Relaxed structures: Pm-3m YbPd(110) on F-43m CdSe(110)

3 cells of YbPd(110) on 2 of CdSe(110), with [1-11] along [001]; the film is strained by +4.1% and +4.1% in the plane and −4.0% along its normal. The learned potential PET-MAD placed the film on the substrate, for up to three pairs of terminations. DFT then relaxed up to 6 Å on each side of the interface, with the rest of the substrate held and the rest of the film rigid, and the same atoms of each slab alone.

The interface (22 Cd, 15 Pd, 22 Se and 15 Yb atoms), relaxed in r2SCAN+rVV10:
74
Lattice="0 6.1109 0 -8.6421 0 0 0 0 48" pbc="T T F"
Se -6.476 1.693 7.072
Se -2.155 1.693 7.072
Cd -8.637 0.479 7.804
Cd -4.316 0.479 7.804
Cd -6.477 3.071 9.297
Cd -2.156 3.071 9.297
Se -8.639 4.598 9.466
Se -4.318 4.598 9.466
Se -6.477 1.574 11.534
Se -2.156 1.574 11.534
Cd -8.637 0.041 11.623
Cd -4.316 0.041 11.623
Cd -6.482 3.055 13.729
Cd -2.16 3.055 13.729
Se -4.321 4.583 13.729
Se 0 4.583 13.729
Cd -4.321 0 15.889
Cd 0 0 15.889
Se -6.482 1.528 15.889
Se -2.16 1.528 15.889
Cd -6.482 3.055 18.05
Cd -2.16 3.055 18.05
Se -4.321 4.583 18.05
Se 0 4.583 18.05
Cd -4.321 0 20.21
Cd 0 0 20.21
Se -6.482 1.528 20.21
Se -2.16 1.528 20.21
Cd -6.482 3.055 22.371
Cd -2.16 3.055 22.371
Se -4.321 4.583 22.371
Se 0 4.583 22.371
Se -2.19 1.408 24.417
Cd -8.584 0.024 24.522
Cd -4.424 6.075 24.549
Se -6.479 1.594 24.598
Cd -2.096 3.148 26.336
Se -4.333 4.537 26.69
Se -8.551 4.605 26.688
Cd -6.49 2.933 26.913
Se -1.907 1.781 28.61
Cd -3.855 6.015 28.869
Se -6.316 1.303 29.073
Cd -1.019 4.779 29.106
Yb -0.06 1.364 30.765
Yb -3.075 2.99 30.945
Yb -6.052 5.129 30.963
Pd -5.792 2.325 31.339
Pd -2.687 5.998 31.274
Pd -0.1 4.434 31.526
Pd -1.655 1.762 33.343
Pd -4.657 3.877 33.409
Yb -4.545 0.807 33.455
Pd -7.462 6.011 33.455
Yb -7.484 2.869 33.567
Yb -1.784 4.83 33.604
Yb -0.315 0.771 35.853
Pd -6.076 1.79 35.853
Yb -3.196 2.808 35.853
Pd -0.315 3.827 35.853
Yb -6.076 4.845 35.853
Pd -3.196 5.864 35.853
Yb -4.635 0.769 38.243
Yb -7.516 2.806 38.243
Yb -1.754 4.843 38.243
Pd -1.754 1.789 38.426
Pd -4.635 3.826 38.426
Pd -7.516 5.863 38.426
Pd -6.08 1.782 40.456
Pd -0.319 3.82 40.456
Pd -3.2 5.856 40.456
Yb -0.315 0.769 40.844
Yb -3.196 2.806 40.844
Yb -6.077 4.843 40.844

The strained slab of Pm-3m YbPd(110) alone (15 Pd and 15 Yb atoms), relaxed in r2SCAN+rVV10:
30
Lattice="0 6.1109 0 -8.6421 0 0 0 0 23.04" pbc="T T F"
Yb -0.391 0.635 6.702
Yb -3.271 2.672 6.702
Yb -6.152 4.709 6.702
Pd -6.152 1.653 6.976
Pd -0.391 3.69 6.976
Pd -3.272 5.727 6.976
Pd -1.83 1.655 9.066
Pd -4.711 3.692 9.066
Pd -7.592 5.729 9.066
Yb -4.711 0.636 9.177
Yb -7.592 2.673 9.177
Yb -1.83 4.71 9.177
Yb -0.39 0.637 11.517
Pd -6.152 1.655 11.517
Yb -3.271 2.674 11.517
Pd -0.39 3.692 11.517
Yb -6.152 4.711 11.517
Pd -3.271 5.729 11.517
Yb -4.71 0.635 13.906
Yb -7.591 2.672 13.906
Yb -1.83 4.709 13.906
Pd -1.83 1.655 14.09
Pd -4.71 3.692 14.09
Pd -7.591 5.729 14.09
Pd -6.155 1.648 16.119
Pd -0.394 3.685 16.119
Pd -3.275 5.722 16.119
Yb -0.391 0.635 16.508
Yb -3.271 2.672 16.508
Yb -6.152 4.709 16.508
